Relaxed point defects in AlGaS2 (R3m)

Each is one defect in a periodic cell, named by the atoms that it adds and removes. Nearby atoms may have rearranged, and its site needn't be the most stable one. Unless it was free, the lattice is the bulk crystal's, which may come from another functional.

S in place of one Ga atom (Al12Ga11S25, charge +1), relaxed in r2SCAN+rVV10:
48
Lattice="10.7227 0 0 1.7871 7.2225 7.8137 5.3613 -5.1589 7.8137" pbc="T T T"
Al 7.163 -0.015 0.176
S 11.008 -0.17 2.218
Ga 3.699 -0.091 2.421
Ga 7.156 0.096 2.691
S 10.799 -1.92 3.312
S 1.691 0.889 3.308
S 3.571 -2.072 3.629
S 7.129 -2.053 3.675
S 5.236 1.047 3.678
S 8.698 1.158 3.917
S 5.397 5.136 6.727
S 7.245 -4.107 6.814
S 10.823 -4.117 6.82
S 5.322 -1.05 6.833
S 8.968 -1.042 6.809
S 3.574 2.005 6.774
S 10.725 2.037 6.788
S 12.536 5.077 6.815
S 8.923 5.203 6.823
S 12.539 -1.065 6.899
S 7.127 2.056 6.878
S 14.372 -4.158 7.006
Al 7.149 -2.005 7.786
Al 8.938 1.023 7.83
Al 3.657 4.061 7.755
Al 7.152 4.133 7.846
Al 10.67 4.097 7.77
Al 10.728 -2.074 7.89
Al 5.34 1.012 7.869
Al 12.509 1.034 7.853
Al 14.318 -2.052 8.008
Ga 14.445 4.046 10.233
Ga 10.547 4.135 10.246
Ga 7.048 -1.905 10.262
Ga 8.916 1.045 10.344
Ga 12.482 1.072 10.341
Ga 10.684 -2.06 10.379
Ga 5.317 1.028 10.375
Ga 7.157 4.137 10.355
Ga 14.212 -2.119 10.511
S 8.858 -1.049 11.444
S 7.128 2.069 11.439
S 10.71 2.153 11.435
S 16.053 -1.015 11.508
S 12.416 -0.94 11.467
S 14.265 2.104 11.465
Al 7.296 1.987 15.439
Al 10.832 2.02 15.572

S in place of one Ga atom (Al12Ga11S25, charge -1), loosely relaxed in r2SCAN+rVV10:
48
Lattice="10.7227 0 0 1.7871 7.2225 7.8137 5.3613 -5.1589 7.8137" pbc="T T T"
Al 3.501 0.007 0.178
S 10.647 0.677 1.779
Ga 7.137 -0.097 2.338
Ga 3.546 0.077 2.691
S 9.121 0.919 3.165
S 3.609 -2.064 3.645
S 7.163 -2.052 3.58
S 5.551 1.025 3.577
S 10.718 -2.109 3.757
S 2.113 1.169 4.001
S 14.088 -4.061 6.574
S 7.121 -4.137 6.835
S 10.591 -4.135 6.837
S 12.458 -1.001 6.775
S 7.138 2.04 6.829
S 10.698 2.062 6.846
S 8.907 5.083 6.775
S 12.465 5.132 6.818
S 5.379 -1.061 6.869
S 8.885 -1.043 6.863
S 3.591 2.103 6.938
S 5.327 5.177 6.927
Al 10.7 -2.051 7.835
Al 14.239 -2.059 7.764
Al 5.369 1.012 7.889
Al 8.922 1.021 7.875
Al 12.493 1.031 7.851
Al 7.127 4.099 7.864
Al 10.691 4.117 7.906
Al 7.13 -2.11 7.976
Al 3.538 4.167 7.975
Ga 14.262 -1.986 10.244
Ga 10.749 -2.052 10.344
Ga 5.388 0.997 10.372
Ga 8.973 1.034 10.359
Ga 12.515 1.035 10.352
Ga 7.15 4.112 10.356
Ga 10.84 4.167 10.408
Ga 7.239 -2.194 10.475
Ga 14.215 4.204 10.462
S 16.073 -1.094 11.404
S 14.319 2.032 11.426
S 10.735 2.061 11.443
S 9.013 -0.983 11.469
S 12.526 -1.034 11.456
S 7.169 2.048 11.46
Al 17.659 2.135 15.283
Al 14.201 2.025 15.497

S in place of one Ga atom (Al12Ga11S25, charge -3), relaxed in r2SCAN+rVV10:
48
Lattice="10.7227 0 0 1.7871 7.2225 7.8137 5.3613 -5.1589 7.8137" pbc="T T T"
Al 7.241 0.025 0.049
Al 3.47 0.034 0.06
Ga 3.371 0.11 2.576
Ga 7.318 0.118 2.572
S 5.345 1.02 3.482
S 3.571 -2.033 3.565
S 7.158 -2.026 3.56
S 10.739 -1.975 3.571
S 1.921 1.102 3.94
S 8.763 1.111 3.942
S 7.367 -4.1 6.417
S 14.073 -4.11 6.404
S 12.524 5.109 6.771
S 8.87 -1.111 6.919
S 12.567 -1.124 6.904
S 3.606 2.039 6.884
S 7.116 2.029 6.873
S 10.717 2.031 6.874
S 5.365 5.147 6.899
S 8.931 5.132 6.879
S 10.717 -4.156 6.983
S 5.352 -1.136 7.024
Al 12.526 0.933 7.818
Al 8.91 0.953 7.842
Al 10.724 -2.016 7.881
Al 5.359 0.97 7.916
Al 3.572 4.11 7.906
Al 7.144 4.088 7.883
Al 10.736 4.115 7.882
Al 7.002 -2.42 8.047
Al 14.455 -2.456 8.062
S 16.066 -4.063 8.993
Ga 8.951 1.039 10.34
Ga 12.498 1.017 10.307
Ga 10.716 -2 10.378
Ga 5.34 1 10.386
Ga 7.152 4.159 10.351
Ga 10.826 4.22 10.36
Ga 14.209 4.174 10.389
Ga 7.249 -2.185 10.515
Ga 14.156 -2.173 10.523
S 16.072 -1.057 11.423
S 14.269 2.044 11.419
S 10.736 2.102 11.372
S 8.979 -0.94 11.529
S 12.435 -0.936 11.543
S 7.146 2.079 11.452
Al 7.146 2.226 14.86

S in place of one Ga atom (Al12Ga11S25, charge -2, atomic moments summing to 0.6 μB), relaxed in r2SCAN+rVV10:
48
Lattice="10.7227 0 0 1.7871 7.2225 7.8137 5.3613 -5.1589 7.8137" pbc="T T T"
Al 7.237 0.017 0.044
Al 3.482 0.017 0.055
Ga 3.406 0.096 2.578
Ga 7.305 0.117 2.576
S 10.733 -1.931 3.519
S 5.352 1.022 3.507
S 3.572 -2.036 3.575
S 7.158 -2.025 3.556
S 1.919 1.089 3.918
S 8.779 1.101 3.933
S 7.366 -4.105 6.433
S 14.071 -4.116 6.406
S 12.518 5.105 6.775
S 8.861 -1.124 6.947
S 12.578 -1.139 6.934
S 3.596 2.037 6.89
S 7.126 2.024 6.862
S 10.719 2.018 6.87
S 5.368 5.139 6.887
S 8.933 5.127 6.879
S 10.718 -4.161 6.977
S 5.351 -1.133 7.021
Al 12.522 0.935 7.826
Al 8.911 0.952 7.845
Al 10.718 -2.034 7.89
Al 5.365 0.974 7.901
Al 3.573 4.119 7.895
Al 7.144 4.083 7.877
Al 10.733 4.105 7.874
Al 6.981 -2.426 8.047
Al 14.453 -2.45 8.042
S 16.05 -4.052 9.007
Ga 12.49 1.024 10.316
Ga 8.95 1.052 10.342
Ga 10.714 -2.01 10.389
Ga 5.347 1.026 10.379
Ga 7.15 4.162 10.352
Ga 10.819 4.217 10.361
Ga 14.216 4.19 10.391
Ga 7.244 -2.174 10.54
Ga 14.172 -2.168 10.544
S 16.072 -1.042 11.407
S 10.735 2.108 11.38
S 14.268 2.06 11.402
S 8.976 -0.937 11.522
S 12.443 -0.941 11.532
S 7.146 2.085 11.453
Al 7.141 2.222 14.871

S in place of one Al atom (Al11Ga12S25, charge +1), loosely relaxed in r2SCAN+rVV10:
48
Lattice="10.7227 0 0 1.7871 7.2225 7.8137 5.3613 -5.1589 7.8137" pbc="T T T"
Ga 7.059 -0.036 2.424
Ga 3.647 -0.036 2.479
Ga 10.695 0.019 3.199
S 10.72 -2.151 3.581
S 3.572 -2.062 3.604
S 7.117 -2.044 3.635
S 5.358 1.042 3.613
S 1.855 1.091 3.583
S 8.834 1.102 3.56
S 10.702 -4.106 6.735
S 5.319 -1.026 6.743
S 14.286 -4.099 6.826
S 8.87 -1.072 6.801
S 12.438 -0.974 6.798
S 3.569 2.042 6.761
S 7.144 2.059 6.796
S 10.73 2.143 6.805
S 5.396 5.138 6.771
S 8.93 5.184 6.757
S 7.054 -4.277 6.941
S 12.591 5.301 6.949
Al 12.546 -5.085 7.729
Al 14.236 -2.098 7.734
Al 10.691 -2.073 7.805
Al 7.035 -2.019 7.838
Al 5.347 1.014 7.8
Al 8.928 1.037 7.799
Al 12.497 1.067 7.834
Al 3.667 4.064 7.815
Al 7.181 4.128 7.807
Al 5.452 7.182 7.808
Al 10.637 4.192 7.859
S 2.565 6.768 8.278
Ga 14.276 -1.944 10.235
Ga 10.704 -2.067 10.301
Ga 7.092 -1.968 10.311
Ga 5.343 1.043 10.31
Ga 8.925 1.041 10.3
Ga 12.495 1.064 10.326
Ga 7.149 4.116 10.316
Ga 10.622 4.118 10.331
Ga 14.375 4.064 10.3
S 8.906 -1.022 11.398
S 12.476 -1.011 11.399
S 16.05 -1.006 11.444
S 7.138 2.058 11.402
S 10.691 2.081 11.426
S 14.29 2.055 11.444

S in place of one Al atom (Al11Ga12S25, charge -1), loosely relaxed in r2SCAN+rVV10:
48
Lattice="10.7227 0 0 1.7871 7.2225 7.8137 5.3613 -5.1589 7.8137" pbc="T T T"
Al 7.198 -0.094 0.149
Ga 3.514 -0.029 2.357
Ga 7.07 -0.038 2.609
Ga 10.523 0.072 2.925
S 3.534 -2.061 3.538
S 10.678 -2.09 3.547
S 7.115 -2.108 3.632
S 1.764 1.031 3.563
S 5.247 1.016 3.569
S 8.737 1.106 3.823
S 7.539 -4.001 6.4
S 10.92 -4.156 6.841
S 12.557 -1.06 6.792
S 8.987 -1.012 6.828
S 3.619 2.016 6.788
S 7.167 2.027 6.844
S 10.735 2.018 6.82
S 5.399 5.118 6.782
S 8.955 5.133 6.838
S 12.511 5.115 6.76
S 5.363 -1.093 6.857
S 14.475 -4.241 7.13
Al 7.191 -2.256 7.711
Al 3.511 4.15 7.706
Al 10.76 -2.072 7.804
Al 5.374 0.988 7.832
Al 12.547 1.012 7.792
Al 7.153 4.106 7.825
Al 10.825 4.126 7.756
Al 14.304 -2.073 7.914
Al 8.963 1.009 7.859
S 16.001 -4.368 8.558
Ga 7.154 -2.059 10.211
Ga 14.295 4.111 10.205
Ga 10.711 -2.055 10.306
Ga 5.35 1.023 10.319
Ga 8.92 1.018 10.343
Ga 12.51 1.019 10.292
Ga 7.128 4.098 10.315
Ga 10.656 4.092 10.254
Ga 14.22 -2.046 10.385
S 8.913 -1.058 11.406
S 16.085 -1.062 11.381
S 10.734 2.049 11.383
S 7.122 2.051 11.435
S 14.284 2.081 11.397
S 12.451 -0.999 11.471
Al 10.728 2.105 15.454

S in place of one Al atom (Al11Ga12S25, charge -3), loosely relaxed in r2SCAN+rVV10:
48
Lattice="10.7227 0 0 1.7871 7.2225 7.8137 5.3613 -5.1589 7.8137" pbc="T T T"
Ga 3.467 0.043 2.404
Ga 7.251 0.048 2.401
Ga 10.729 0.241 3.014
S 5.357 1.015 3.431
S 3.589 -2.028 3.512
S 7.172 -2.023 3.516
S 10.748 -2.003 3.576
S 1.93 1.089 3.883
S 8.785 1.1 3.871
S 7.46 -4.035 6.33
S 13.965 -3.997 6.315
S 12.558 5.083 6.734
S 8.964 5.114 6.838
S 8.868 -1.07 6.92
S 12.545 -1.073 6.868
S 3.642 1.974 6.86
S 7.143 2.006 6.861
S 10.722 2.022 6.856
S 5.387 5.109 6.853
S 10.721 -4.185 6.976
S 5.353 -1.184 6.992
Al 10.853 4.152 7.747
Al 10.697 -2.034 7.779
Al 8.947 0.952 7.841
Al 12.524 0.963 7.799
Al 3.511 4.112 7.751
Al 7.175 4.092 7.828
Al 14.343 -2.453 7.859
Al 5.389 0.911 7.88
Al 6.859 -2.669 7.959
S 16.003 -4.322 8.712
Ga 14.312 4.139 10.249
Ga 10.755 4.171 10.239
Ga 14.197 -2.104 10.333
Ga 10.739 -2.002 10.268
Ga 5.378 1.029 10.346
Ga 12.511 1.023 10.275
Ga 8.946 1.063 10.324
Ga 7.171 4.115 10.298
Ga 7.232 -2.108 10.354
S 16.071 -1.069 11.369
S 8.976 -0.991 11.445
S 7.156 2.077 11.447
S 10.764 2.109 11.365
S 14.279 2.069 11.376
S 12.468 -0.98 11.475
Al 10.559 2.109 15.503
Al 14.469 2.121 15.503

S in place of one Al atom (Al11Ga12S25, charge -2, atomic moments summing to 0.7 μB), loosely relaxed in r2SCAN+rVV10:
48
Lattice="10.7227 0 0 1.7871 7.2225 7.8137 5.3613 -5.1589 7.8137" pbc="T T T"
Ga 3.483 0.014 2.402
Ga 7.187 0.006 2.47
Ga 10.671 0.203 2.933
S 3.563 -2.049 3.539
S 10.717 -2.014 3.523
S 5.328 1.008 3.481
S 7.146 -2.055 3.561
S 1.876 1.068 3.792
S 8.779 1.092 3.834
S 7.502 -4.023 6.323
S 14.165 -4.135 6.573
S 12.551 -1.096 6.835
S 3.623 1.985 6.825
S 10.727 1.993 6.848
S 5.376 5.107 6.828
S 8.945 5.102 6.828
S 12.528 5.118 6.777
S 10.774 -4.182 6.908
S 5.356 -1.127 6.934
S 8.888 -1.074 6.927
S 7.15 2.009 6.854
Al 3.499 4.116 7.736
Al 10.828 4.128 7.746
Al 7.036 -2.458 7.816
Al 10.73 -2.069 7.802
Al 12.541 0.954 7.801
Al 7.154 4.093 7.83
Al 14.349 -2.318 7.893
Al 5.374 0.955 7.867
Al 8.943 0.976 7.864
S 16.085 -4.192 8.639
Ga 10.704 4.139 10.237
Ga 14.307 4.125 10.234
Ga 7.186 -2.109 10.315
Ga 10.731 -2.024 10.295
Ga 5.37 1.038 10.344
Ga 12.522 1.018 10.296
Ga 8.943 1.054 10.347
Ga 7.149 4.107 10.311
Ga 14.181 -2.078 10.358
S 16.066 -1.068 11.364
S 8.947 -1.017 11.425
S 10.764 2.09 11.378
S 14.287 2.082 11.41
S 12.453 -0.987 11.493
S 7.148 2.068 11.454
Al 10.602 2.101 15.488
Al 14.407 2.05 15.598

One interstitial Ga atom (Al32Ga33S64, charge +2, atomic moments summing to 0.7 μB), relaxed in r2SCAN+rVV10:
129
Lattice="-14.2969 0 0 -7.1484 -12.3815 0 -7.1484 -4.1272 15.6274" pbc="T T T"
Al -17.871 -12.375 0.072
Al -14.304 -12.375 0.075
Al -19.659 -9.279 0.073
Al -16.088 -9.281 0.067
Al -12.517 -9.278 0.074
Al -8.938 -9.227 0.095
Al -17.875 -6.189 0.074
Al -14.299 -6.189 0.073
Al -10.722 -6.18 0.063
Al -7.156 -6.181 0.064
Al -12.465 -3.118 0.096
Al -8.939 -3.095 0.064
Al -5.411 -3.118 0.099
Al -21.402 -12.353 0.193
Al -10.77 -12.35 0.199
Al -16.084 -3.141 0.196
Ga -17.877 -12.372 2.572
Ga -14.304 -12.371 2.573
Ga -19.657 -9.288 2.572
Ga -16.091 -9.284 2.565
Ga -12.522 -9.287 2.573
Ga -8.939 -9.281 2.597
Ga -17.872 -6.194 2.572
Ga -14.307 -6.193 2.572
Ga -10.73 -6.185 2.563
Ga -7.156 -6.185 2.564
Ga -12.509 -3.096 2.596
Ga -8.942 -3.092 2.564
Ga -5.367 -3.094 2.599
Ga -21.435 -12.374 2.669
Ga -10.741 -12.373 2.675
Ga -16.087 -3.108 2.673
S -19.639 -11.333 3.704
S -16.089 -11.344 3.661
S -12.538 -11.332 3.706
S -8.937 -11.329 3.717
S -17.874 -8.253 3.662
S -14.303 -8.253 3.662
S -10.733 -8.247 3.659
S -7.146 -8.246 3.66
S -16.088 -5.185 3.703
S -12.515 -5.164 3.665
S -8.941 -5.154 3.661
S -5.365 -5.163 3.662
S -14.283 -2.07 3.718
S -10.72 -2.054 3.665
S -7.158 -2.055 3.661
S -3.591 -2.069 3.721
S -8.942 -7.291 6.727
S -10.787 -4.091 6.728
S -7.097 -4.092 6.725
S -23.24 -13.413 6.825
S -19.675 -13.402 6.813
S -16.09 -13.397 6.795
S -12.507 -13.402 6.815
S -21.447 -10.334 6.818
S -17.875 -10.317 6.824
S -14.303 -10.318 6.823
S -10.733 -10.332 6.815
S -19.653 -7.23 6.798
S -16.09 -7.222 6.822
S -12.529 -7.23 6.794
S -17.865 -4.123 6.818
S -14.318 -4.121 6.814
Al -8.941 -5.159 7.508
Al -25.025 -14.443 7.842
Al -21.453 -14.442 7.841
Al -17.878 -14.427 7.791
Al -14.303 -14.43 7.792
Al -23.239 -11.352 7.842
Al -19.656 -11.348 7.846
Al -16.088 -11.341 7.842
Al -12.52 -11.347 7.848
Al -21.44 -8.264 7.791
Al -17.868 -8.258 7.84
Al -14.31 -8.259 7.839
Al -10.742 -8.263 7.79
Al -16.089 -5.164 7.845
Al -12.53 -5.165 7.787
Al -5.356 -5.164 7.791
Ga -8.94 -5.155 9.95
Ga -25.025 -14.447 10.338
Ga -21.451 -14.447 10.337
Ga -17.871 -14.353 10.294
Ga -14.315 -14.359 10.297
Ga -23.238 -11.355 10.337
Ga -19.655 -11.347 10.345
Ga -16.087 -11.325 10.342
Ga -12.521 -11.348 10.347
Ga -21.37 -8.295 10.295
Ga -17.852 -8.266 10.34
Ga -14.322 -8.267 10.339
Ga -10.809 -8.29 10.295
Ga -19.592 -5.211 10.294
Ga -16.09 -5.166 10.344
Ga -12.59 -5.213 10.29
S -8.939 -7.138 11.252
S -10.661 -4.166 11.251
S -7.221 -4.168 11.257
S -23.236 -13.416 11.44
S -19.655 -13.419 11.442
S -16.092 -13.403 11.443
S -12.525 -13.423 11.439
S -21.451 -10.308 11.44
S -10.723 -10.306 11.437
S -19.655 -7.228 11.438
S -16.086 -7.222 11.449
S -12.521 -7.225 11.441
S -17.886 -4.132 11.441
S -14.29 -4.132 11.441
S -17.873 -10.316 11.45
S -14.3 -10.316 11.45
Ga -8.954 -5.159 12.884
S -26.827 -15.481 14.685
S -23.236 -15.474 14.671
S -19.644 -15.482 14.69
S -25.026 -12.375 14.672
S -21.447 -12.375 14.672
S -17.874 -12.377 14.676
S -14.302 -12.376 14.675
S -23.236 -9.26 14.688
S -19.663 -9.28 14.67
S -16.087 -9.281 14.663
S -12.512 -9.279 14.674
S -17.876 -6.186 14.673
S -14.298 -6.186 14.676
S -16.087 -15.501 14.791
S -21.47 -6.173 14.786
S -10.701 -6.171 14.79
